Relaxed structures from a DFT study of a Si dangling bond (backed by two C and one N) near the interface of nitrided SiO2 on 4H-SiC(11-20)

They can include metastable forms and reference structures, such as a clean host or a free molecule. Learned potentials proposed many of the starting structures, and made any amorphous part.

A reaction's end (C68H4N12O60Si107), relaxed in r2SCAN:
251
Lattice="10.6618 0 0 0 10.0772 0 0.2082 1.0451 27.3764" pbc="T T T"
Si 0.807 2.672 0.367
Si 2.654 0.163 0.605
C 2.755 2.087 0.567
Si 8.013 0.401 0.728
Si 9.881 5.436 0.677
Si 6.197 7.82 0.712
C 6.298 9.692 0.707
Si 6.269 2.851 0.782
N 0.899 4.737 0.789
Si 4.589 5.281 0.781
Si 0.927 7.858 0.793
N 7.853 2.15 0.907
N 6.213 4.609 0.895
N 4.624 7.035 0.907
N 9.991 7.169 0.908
N 1.011 9.607 0.86
C 0.043 2.131 2.132
C 8.945 4.67 2.115
C 3.625 9.654 2.139
Si 0.074 0.253 2.179
Si 5.377 0.27 2.205
C 5.35 2.153 2.248
Si 3.567 2.727 2.185
Si 8.926 2.767 2.165
C 3.584 4.639 2.222
Si 1.846 5.295 2.242
Si 7.163 5.289 2.197
C 1.879 7.168 2.236
C 7.202 7.176 2.157
Si 3.654 7.759 2.216
Si 8.968 7.822 2.197
C 8.959 9.711 2.164
Si 2.72 0.221 3.714
Si 8.07 0.26 3.739
C 2.695 2.118 3.725
C 8.067 2.161 3.749
Si 0.917 2.742 3.696
C 0.926 4.643 3.727
Si 9.819 5.293 3.726
Si 6.298 7.804 3.739
C 0.938 9.693 3.746
C 6.288 9.696 3.733
Si 6.274 2.768 3.762
C 6.291 4.664 3.758
Si 4.5 5.273 3.764
C 4.52 7.174 3.771
C 9.83 7.192 3.754
Si 0.957 7.807 3.766
Si 0.062 0.25 5.286
Si 5.395 0.244 5.275
C 0.055 2.143 5.275
C 5.382 2.139 5.289
Si 3.599 2.751 5.271
Si 8.944 2.766 5.287
C 3.604 4.642 5.288
C 8.941 4.657 5.271
Si 1.827 5.275 5.28
Si 7.166 5.288 5.291
C 1.841 7.173 5.291
C 7.176 7.183 5.28
Si 3.621 7.8 5.294
Si 8.95 7.808 5.292
C 3.615 9.688 5.269
C 8.946 9.696 5.281
C 2.718 2.136 6.821
C 8.05 2.143 6.828
Si 0.941 2.759 6.815
Si 6.271 2.765 6.824
C 0.942 4.649 6.817
C 6.275 4.654 6.826
Si 4.496 5.28 6.826
Si 9.831 5.285 6.816
C 4.504 7.176 6.831
C 9.837 7.179 6.825
Si 0.951 7.802 6.826
Si 6.281 7.804 6.817
C 0.948 9.69 6.829
C 6.278 9.692 6.816
Si 2.724 10.32 6.817
Si 8.056 10.326 6.821
C 7.172 7.179 8.35
C 5.382 2.141 8.357
C 10.716 2.138 8.36
Si 3.606 2.762 8.365
Si 8.939 2.762 8.368
C 3.607 4.651 8.362
C 8.94 4.651 8.357
Si 1.831 5.281 8.357
Si 7.165 5.286 8.361
C 1.84 7.176 8.356
Si 3.616 7.803 8.367
Si 8.948 7.802 8.359
C 3.612 9.692 8.362
C 8.946 9.691 8.361
Si 5.389 10.324 8.352
Si 10.722 10.321 8.373
C 2.714 2.138 9.914
C 8.045 2.14 9.911
Si 0.934 2.757 9.904
Si 6.268 2.766 9.892
C 0.94 4.646 9.895
C 6.275 4.655 9.898
Si 4.5 5.284 9.898
Si 9.825 5.278 9.899
C 4.512 7.181 9.905
C 9.841 7.174 9.891
Si 0.957 7.798 9.894
Si 6.288 7.804 9.887
C 0.949 9.688 9.924
C 6.28 9.692 9.882
Si 2.725 10.319 9.911
Si 8.058 10.322 9.901
C 10.706 2.132 11.442
C 5.384 2.151 11.424
C 8.926 4.644 11.446
C 3.62 4.66 11.435
Si 1.835 5.271 11.428
Si 7.153 5.289 11.438
C 1.851 7.178 11.416
C 7.18 7.186 11.417
Si 3.632 7.802 11.45
Si 8.967 7.803 11.427
C 8.943 9.694 11.443
Si 5.401 10.326 11.415
Si 8.922 2.749 11.463
Si 3.594 2.768 11.457
C 3.613 9.699 11.457
Si 10.72 10.312 11.477
C 2.668 2.147 13.04
C 8.021 2.129 13.042
Si 0.893 2.724 13.012
Si 6.252 2.774 12.982
C 0.933 4.628 12.976
C 6.267 4.664 13.017
Si 4.483 5.293 12.998
Si 9.845 5.286 12.958
C 4.555 7.175 13.016
C 9.89 7.173 12.959
Si 0.998 7.791 12.974
Si 6.321 7.8 12.976
C 6.295 9.695 12.953
Si 2.708 10.34 13.007
Si 8.072 10.301 13.012
C 0.953 9.68 13.079
N 2.016 7.108 14.241
N 10.577 2.007 14.326
N 5.226 2.145 14.259
N 3.493 4.628 14.313
N 7.325 7.141 14.277
Si 1.883 5.373 14.412
Si 8.938 7.82 14.439
N 9.012 9.582 14.35
Si 5.349 10.458 14.373
Si 8.993 2.768 14.539
Si 3.644 2.876 14.471
C 8.999 4.671 14.545
Si 7.242 5.381 14.466
Si 3.592 7.824 14.481
C 3.652 9.689 14.484
Si 10.601 10.331 14.566
H 3.143 10.044 15.39
O 6.351 10.115 15.583
O 0.919 5.155 15.73
O 9.645 7.112 15.749
H 8.413 2.274 15.807
O 6.462 4.928 15.81
Si 9.979 5.5 15.917
O 4.187 7.319 15.906
O 3.142 2.522 15.999
O 0.445 9.897 16.082
O 4.154 4.679 17.13
Si 5.737 5.045 17.232
Si 6.398 10.014 17.165
Si 3.332 3.319 17.418
O 9.532 5.051 17.407
Si 4.64 7.592 17.431
O 5.141 9.115 17.627
O 7.781 9.338 17.586
Si 0.534 9.972 17.717
O 6.412 1.41 17.776
O 5.841 6.56 17.77
O 0.388 1.444 18.124
O 1.898 3.576 18.088
O 6.404 3.994 18.255
O 1.959 9.437 18.267
O 4.217 2.498 18.51
O 3.423 7.332 18.462
O 10.084 9.143 18.573
Si 5.826 2.559 18.718
Si 0.94 2.659 19.017
Si 9.866 5.019 18.988
Si 8.529 9.28 19.01
O 0.425 6.045 19.309
Si 2.744 8.505 19.34
O 10.316 3.535 19.446
O 7.886 8.018 19.787
O 8.61 5.486 19.909
O 8.266 10.584 19.947
O 3.945 9.306 20.064
O 6.3 2.318 20.228
O 1.803 2.148 20.281
O 1.782 7.905 20.498
Si 0.654 6.785 20.737
Si 8.426 6.863 20.766
Si 7.204 1.196 20.968
O 9.894 7.4 21.23
Si 4.559 9.777 21.477
O 6.147 10.133 21.461
O 3.755 1.047 21.831
Si 2.35 1.825 21.752
O 1.03 5.703 21.889
O 7.453 6.634 22.027
O 8.05 1.957 22.125
O 1.191 0.938 22.471
O 4.282 8.589 22.541
O 2.637 3.159 22.628
O 9.679 4.108 22.643
O 6.997 4.22 22.924
Si 8.319 3.276 23.038
Si 0.181 5.145 23.157
Si 6.828 5.795 23.279
O 5.292 6.304 23.543
Si 4.915 7.875 23.84
O 10.18 6.362 23.965
O 6.353 8.544 24.076
Si 1.016 10.829 24.068
Si 2.314 3.382 24.201
O 1.208 4.543 24.238
O 10.121 10.743 24.42
O 8.563 2.801 24.574
O 1.861 9.553 24.552
O 7.679 5.988 24.655
O 1.673 2.031 24.809
O 8.868 8.275 24.998
O 7.547 10.539 25.002
O 3.604 3.742 25.089
Si 9.083 6.678 25.083
O 3.966 8.179 25.132
Si 8.885 1.347 25.193
Si 7.417 8.952 25.19
Si 2.826 9.143 25.779
Si 4.041 3.958 26.629
O 9.525 6.181 26.563
O 6.928 8.407 26.627
O 3.385 10.446 26.625
O 9.158 1.292 26.779
O 5.614 3.489 26.818
O 1.871 8.326 26.82
O 4.074 5.602 26.869
H 5.969 11.086 27.192
H 1.611 6.1 27.331

A reaction's end (C68H4N12O60Si107), relaxed in r2SCAN:
251
Lattice="10.6618 0 0 0 10.0772 0 0.2082 1.0451 27.3764" pbc="T T T"
Si 0.808 2.872 0.388
Si 2.612 0.235 0.645
C 2.758 2.138 0.566
Si 8.01 0.424 0.749
Si 9.957 5.407 0.697
Si 6.21 7.836 0.712
C 6.299 9.709 0.703
Si 6.274 2.876 0.793
N 0.867 4.699 0.843
Si 4.589 5.309 0.791
Si 0.927 7.864 0.813
N 7.852 2.168 0.916
N 6.213 4.631 0.902
N 4.623 7.07 0.887
N 10.001 7.172 0.903
N 1.002 9.627 0.861
C 0.037 2.147 2.141
C 8.931 4.687 2.133
C 3.621 9.668 2.114
Si 0.063 0.282 2.183
Si 5.375 0.289 2.203
Si 3.572 2.759 2.192
Si 8.931 2.792 2.178
C 3.579 4.661 2.219
Si 1.803 5.274 2.189
Si 7.168 5.301 2.206
C 1.878 7.17 2.236
C 7.202 7.19 2.156
Si 3.644 7.766 2.211
Si 8.976 7.822 2.189
C 8.956 9.718 2.166
C 5.35 2.169 2.252
Si 2.711 0.237 3.711
Si 8.067 0.271 3.74
C 2.692 2.132 3.723
Si 0.91 2.763 3.697
C 0.933 4.657 3.75
Si 9.823 5.296 3.728
Si 6.296 7.816 3.735
C 0.935 9.701 3.744
C 6.282 9.708 3.73
C 8.062 2.17 3.756
Si 6.274 2.784 3.767
C 6.282 4.678 3.764
Si 4.49 5.286 3.762
C 4.517 7.189 3.765
C 9.829 7.2 3.754
Si 0.957 7.81 3.763
Si 0.059 0.26 5.284
Si 5.392 0.256 5.273
C 5.378 2.15 5.292
C 0.053 2.151 5.281
Si 3.595 2.763 5.27
Si 8.943 2.776 5.29
C 3.601 4.654 5.292
C 8.938 4.667 5.278
Si 1.823 5.283 5.282
Si 7.164 5.298 5.292
C 1.84 7.182 5.294
C 7.174 7.193 5.278
Si 3.617 7.809 5.29
Si 8.949 7.816 5.288
C 3.612 9.698 5.262
C 8.944 9.704 5.282
C 2.716 2.146 6.821
C 8.047 2.151 6.832
Si 0.938 2.769 6.816
Si 6.269 2.774 6.824
C 0.94 4.658 6.827
C 6.272 4.663 6.83
Si 4.494 5.288 6.824
Si 9.829 5.293 6.817
C 4.503 7.186 6.829
C 9.835 7.188 6.825
Si 0.949 7.809 6.824
Si 6.279 7.813 6.814
C 0.946 9.698 6.83
C 6.276 9.701 6.814
Si 2.72 10.33 6.812
Si 8.054 10.334 6.819
C 7.17 7.187 8.349
Si 5.387 10.332 8.349
C 5.38 2.149 8.358
C 10.713 2.144 8.363
Si 3.603 2.77 8.362
Si 8.937 2.769 8.368
C 3.605 4.659 8.363
C 8.938 4.658 8.361
Si 1.829 5.289 8.358
Si 7.163 5.293 8.36
C 1.839 7.184 8.358
Si 3.614 7.81 8.363
Si 8.946 7.809 8.356
C 3.609 9.7 8.359
C 8.943 9.698 8.362
Si 10.72 10.329 8.371
C 2.712 2.144 9.913
C 8.043 2.145 9.913
Si 0.932 2.763 9.903
Si 6.266 2.773 9.891
C 0.938 4.652 9.898
C 6.273 4.661 9.9
Si 4.498 5.29 9.895
Si 9.823 5.284 9.898
C 4.51 7.188 9.904
C 9.839 7.18 9.891
Si 0.956 7.804 9.891
Si 6.286 7.811 9.884
C 0.947 9.694 9.925
C 6.278 9.698 9.882
Si 2.723 10.326 9.906
Si 8.056 10.328 9.899
C 10.704 2.137 11.444
C 5.382 2.156 11.426
C 8.924 4.649 11.446
C 3.619 4.665 11.436
Si 1.833 5.275 11.427
Si 7.151 5.294 11.435
C 1.849 7.182 11.417
C 7.178 7.191 11.417
Si 3.63 7.807 11.446
Si 8.965 7.807 11.424
C 8.94 9.699 11.444
Si 5.399 10.331 11.412
Si 3.593 2.773 11.453
Si 8.92 2.754 11.461
C 3.611 9.704 11.456
Si 10.718 10.317 11.474
C 2.666 2.15 13.037
C 8.02 2.132 13.043
Si 0.891 2.727 13.01
Si 6.251 2.776 12.98
C 0.931 4.631 12.977
C 6.265 4.667 13.018
Si 4.481 5.296 12.995
Si 9.844 5.29 12.954
C 4.553 7.178 13.015
C 9.888 7.177 12.959
Si 0.995 7.795 12.971
Si 6.319 7.804 12.974
C 6.294 9.699 12.955
Si 2.706 10.342 13.003
Si 8.071 10.305 13.01
C 0.951 9.683 13.079
N 2.012 7.111 14.241
N 10.577 2.009 14.331
N 5.225 2.146 14.262
N 3.492 4.63 14.314
N 7.322 7.143 14.278
Si 1.881 5.375 14.408
Si 8.936 7.822 14.436
N 9.009 9.585 14.354
Si 5.345 10.459 14.37
Si 8.992 2.77 14.537
Si 3.642 2.877 14.462
C 8.998 4.673 14.542
Si 7.242 5.384 14.461
Si 3.588 7.825 14.476
C 3.648 9.69 14.483
Si 10.599 10.333 14.562
H 3.138 10.047 15.387
O 6.335 10.104 15.591
O 0.918 5.16 15.73
H 8.412 2.28 15.808
O 6.471 4.925 15.811
O 9.642 7.115 15.751
Si 9.978 5.504 15.907
O 4.178 7.313 15.905
O 3.135 2.521 15.991
O 0.443 9.894 16.085
O 4.155 4.678 17.124
Si 5.741 5.038 17.226
Si 6.375 9.995 17.169
Si 3.325 3.322 17.4
O 9.531 5.051 17.4
Si 4.628 7.573 17.429
O 5.117 9.1 17.639
O 7.753 9.312 17.6
Si 0.531 9.951 17.714
O 6.393 1.389 17.789
O 5.838 6.552 17.773
O 0.419 1.421 18.141
O 1.888 3.589 18.067
O 6.398 3.981 18.253
O 1.939 9.387 18.282
O 4.198 2.498 18.505
O 3.414 7.289 18.463
O 10.069 9.14 18.573
Si 5.807 2.551 18.713
Si 0.942 2.668 18.998
Si 9.851 5.003 18.977
Si 8.517 9.273 19.012
O 0.421 6.008 19.33
Si 2.726 8.45 19.345
O 10.3 3.515 19.43
O 7.9 8.018 19.819
O 8.593 5.475 19.892
O 8.258 10.586 19.942
O 3.924 9.257 20.069
O 6.267 2.306 20.229
O 1.827 2.205 20.275
O 1.779 7.85 20.524
Si 0.65 6.729 20.763
Si 8.418 6.835 20.773
Si 7.182 1.184 20.954
O 9.891 7.337 21.27
O 6.14 10.101 21.434
Si 4.56 9.735 21.462
Si 2.405 1.862 21.716
O 3.751 1.006 21.819
O 1.025 5.638 21.918
O 7.427 6.599 22.019
O 8.002 1.94 22.132
O 1.199 1.048 22.469
O 2.78 3.168 22.612
O 9.567 4.136 22.581
O 4.29 8.576 22.556
O 6.913 4.2 22.941
Si 8.245 3.272 23.029
Si 10.779 5.073 23.145
Si 6.816 5.784 23.293
O 5.289 6.31 23.579
Si 4.951 7.887 23.856
O 10.237 6.284 24.036
Si 1.042 10.768 24.017
O 6.396 8.543 24.064
Si 2.411 3.418 24.155
O 1.066 4.252 24.164
O 1.863 9.487 24.486
O 10.204 10.867 24.474
O 8.544 2.824 24.562
O 7.707 5.968 24.637
O 1.975 1.899 24.8
O 7.617 10.525 24.947
O 8.909 8.247 24.971
O 3.618 3.818 25.097
Si 9.106 6.643 25.122
O 4.015 8.238 25.149
Si 8.892 1.394 25.214
Si 7.469 8.944 25.181
H 2.595 1.459 25.535
Si 2.82 9.131 25.763
O 3.245 10.621 26.463
O 9.482 6.176 26.609
O 6.957 8.438 26.618
Si 4.053 4.023 26.665
O 9.148 1.318 26.787
O 5.617 3.514 26.819
O 4.116 5.654 26.848
O 1.901 8.387 26.83
H 5.974 11.111 27.189

A reaction's end (C68H4N12O60Si107), relaxed in HSE06:
251
Lattice="10.6618 0 0 0 10.0772 0 0.2082 1.0451 27.3764" pbc="T T T"
Si 0.811 2.67 0.391
Si 2.652 0.16 0.623
C 2.753 2.085 0.588
Si 8.011 0.402 0.744
Si 9.886 5.433 0.692
Si 6.199 7.816 0.73
C 6.299 9.688 0.725
Si 6.265 2.847 0.804
N 0.901 4.731 0.806
Si 4.593 5.274 0.804
Si 0.933 7.856 0.808
N 7.847 2.147 0.93
N 6.213 4.602 0.916
N 4.631 7.026 0.929
N 9.999 7.162 0.926
N 1.013 9.603 0.879
C 0.042 2.128 2.147
C 8.946 4.666 2.128
Si 0.075 0.248 2.193
Si 5.377 0.266 2.22
Si 3.566 2.722 2.201
Si 8.925 2.762 2.181
C 3.583 4.633 2.239
Si 7.165 5.283 2.213
C 1.884 7.162 2.247
C 7.208 7.17 2.169
Si 3.658 7.752 2.23
Si 8.973 7.816 2.21
C 3.627 9.648 2.151
C 8.961 9.706 2.174
C 5.346 2.147 2.266
Si 1.846 5.29 2.256
Si 2.721 0.215 3.723
Si 8.071 0.255 3.747
C 2.693 2.112 3.737
Si 0.917 2.737 3.707
C 0.926 4.638 3.737
Si 9.821 5.289 3.734
Si 6.301 7.799 3.747
C 6.29 9.691 3.743
C 8.066 2.156 3.76
Si 6.275 2.764 3.773
C 6.292 4.659 3.769
Si 4.502 5.269 3.775
C 4.525 7.168 3.782
C 9.834 7.187 3.763
Si 0.96 7.802 3.773
C 0.94 9.688 3.756
Si 0.062 0.246 5.293
Si 5.396 0.239 5.281
C 0.054 2.138 5.281
C 5.381 2.134 5.296
Si 3.599 2.746 5.278
Si 8.944 2.761 5.294
C 3.605 4.637 5.295
C 8.942 4.653 5.276
Si 1.829 5.271 5.285
Si 7.168 5.284 5.298
C 1.845 7.168 5.296
C 7.181 7.178 5.285
Si 3.624 7.795 5.3
Si 8.952 7.804 5.297
C 3.617 9.683 5.274
C 8.948 9.692 5.286
C 2.717 2.132 6.824
C 8.049 2.139 6.83
Si 0.942 2.755 6.817
Si 6.272 2.76 6.826
C 0.943 4.645 6.819
C 6.276 4.65 6.829
Si 4.499 5.275 6.829
Si 9.833 5.281 6.818
C 4.508 7.171 6.833
C 9.841 7.175 6.826
Si 0.954 7.797 6.826
Si 6.283 7.8 6.818
C 0.95 9.685 6.832
C 6.28 9.687 6.818
Si 2.724 10.316 6.819
Si 8.057 10.322 6.822
C 7.176 7.174 8.347
Si 5.39 10.32 8.35
C 5.381 2.137 8.355
C 10.715 2.133 8.357
Si 3.606 2.757 8.364
Si 8.939 2.758 8.366
C 3.608 4.647 8.36
C 8.942 4.647 8.354
Si 1.834 5.277 8.355
Si 7.168 5.282 8.359
C 1.845 7.172 8.353
Si 3.619 7.798 8.365
Si 8.951 7.798 8.356
C 3.613 9.688 8.359
C 8.947 9.687 8.358
Si 10.723 10.317 8.372
C 2.713 2.134 9.909
C 8.044 2.135 9.905
Si 0.934 2.752 9.897
Si 6.268 2.763 9.886
C 0.941 4.642 9.888
C 6.276 4.651 9.892
Si 4.502 5.281 9.891
Si 9.827 5.274 9.893
C 4.516 7.177 9.9
C 9.845 7.17 9.883
Si 0.96 7.794 9.886
Si 6.291 7.801 9.88
C 0.951 9.684 9.919
C 6.282 9.688 9.877
Si 2.726 10.316 9.905
Si 8.059 10.319 9.895
C 5.383 2.147 11.414
C 10.705 2.128 11.431
Si 3.594 2.764 11.449
C 8.926 4.64 11.435
C 3.622 4.656 11.425
Si 1.837 5.267 11.418
Si 7.154 5.286 11.429
C 1.856 7.174 11.404
C 7.184 7.182 11.405
Si 3.636 7.798 11.441
Si 8.97 7.799 11.415
C 3.616 9.695 11.447
C 8.945 9.691 11.433
Si 5.402 10.323 11.406
Si 8.922 2.745 11.453
Si 10.721 10.308 11.47
Si 9.847 5.284 12.943
C 9.896 7.17 12.94
C 6.3 9.692 12.942
C 2.667 2.144 13.027
C 8.021 2.126 13.028
Si 0.891 2.719 12.996
Si 6.252 2.77 12.966
C 0.932 4.624 12.96
C 6.268 4.66 13.004
Si 4.483 5.289 12.983
C 4.56 7.172 13.004
Si 1.002 7.788 12.956
Si 6.326 7.797 12.96
Si 2.71 10.337 12.992
Si 8.076 10.298 12.999
C 0.955 9.677 13.069
N 5.222 2.141 14.238
N 2.021 7.104 14.216
N 10.574 2.003 14.306
N 3.491 4.625 14.292
N 7.333 7.137 14.253
N 9.016 9.577 14.332
Si 1.884 5.372 14.388
Si 7.246 5.382 14.448
Si 8.943 7.816 14.414
Si 5.349 10.458 14.357
Si 8.995 2.767 14.518
Si 3.644 2.875 14.454
C 9.002 4.67 14.529
Si 3.592 7.822 14.463
C 3.653 9.688 14.465
Si 10.601 10.331 14.554
H 3.145 10.043 15.371
O 6.34 10.121 15.576
O 0.92 5.161 15.704
O 9.648 7.113 15.723
H 8.419 2.275 15.787
O 6.465 4.943 15.793
Si 9.984 5.506 15.896
O 4.169 7.327 15.897
O 3.15 2.53 15.984
O 0.439 9.913 16.077
O 4.156 4.683 17.107
Si 5.736 5.054 17.21
Si 6.379 10.018 17.157
Si 3.336 3.325 17.401
O 9.549 5.074 17.392
Si 4.625 7.597 17.419
O 5.121 9.121 17.611
O 7.751 9.338 17.597
Si 0.529 9.978 17.711
O 6.401 1.414 17.765
O 5.828 6.568 17.751
O 0.415 1.446 18.129
O 1.908 3.578 18.08
O 6.404 4.003 18.229
O 1.939 9.415 18.269
O 4.221 2.512 18.495
O 3.419 7.331 18.456
O 10.062 9.169 18.556
Si 5.826 2.573 18.701
Si 0.947 2.671 19.014
Si 9.87 5.029 18.972
Si 8.514 9.295 19.01
O 0.432 6.037 19.318
Si 2.736 8.495 19.34
O 10.311 3.541 19.415
O 7.893 8.032 19.798
O 8.614 5.501 19.886
O 8.253 10.597 19.946
O 3.933 9.296 20.064
O 6.302 2.34 20.209
O 1.789 2.188 20.3
O 1.784 7.891 20.502
Si 0.654 6.775 20.745
Si 8.43 6.865 20.759
Si 7.193 1.218 20.959
O 9.896 7.391 21.23
O 6.13 10.162 21.446
Si 4.549 9.786 21.469
O 3.735 1.048 21.815
Si 2.342 1.842 21.762
O 1.023 5.701 21.903
O 7.457 6.626 22.017
O 8.035 1.978 22.117
O 1.185 0.959 22.485
O 4.292 8.607 22.544
O 2.655 3.161 22.648
O 9.668 4.119 22.665
O 6.989 4.231 22.938
Si 8.307 3.284 23.045
Si 0.176 5.149 23.173
Si 6.83 5.809 23.279
O 5.297 6.324 23.541
Si 4.916 7.891 23.844
O 10.189 6.367 23.988
O 6.356 8.549 24.09
Si 1.012 10.843 24.08
Si 2.318 3.387 24.216
O 1.207 4.54 24.242
O 10.12 10.755 24.436
O 8.547 2.794 24.573
O 1.853 9.567 24.567
O 7.685 6.002 24.651
O 1.671 2.04 24.82
O 8.867 8.277 25.023
O 7.547 10.535 25.02
O 3.598 3.749 25.116
Si 9.086 6.682 25.099
O 3.961 8.2 25.128
Si 8.878 1.35 25.203
Si 7.416 8.951 25.208
Si 2.82 9.153 25.788
O 9.526 6.185 26.579
O 6.921 8.412 26.642
O 3.379 10.449 26.64
Si 4.039 3.958 26.654
O 9.146 1.309 26.789
O 5.609 3.486 26.842
O 1.873 8.335 26.83
O 4.077 5.598 26.895
H 5.97 11.081 27.21
H 1.613 6.092 27.349
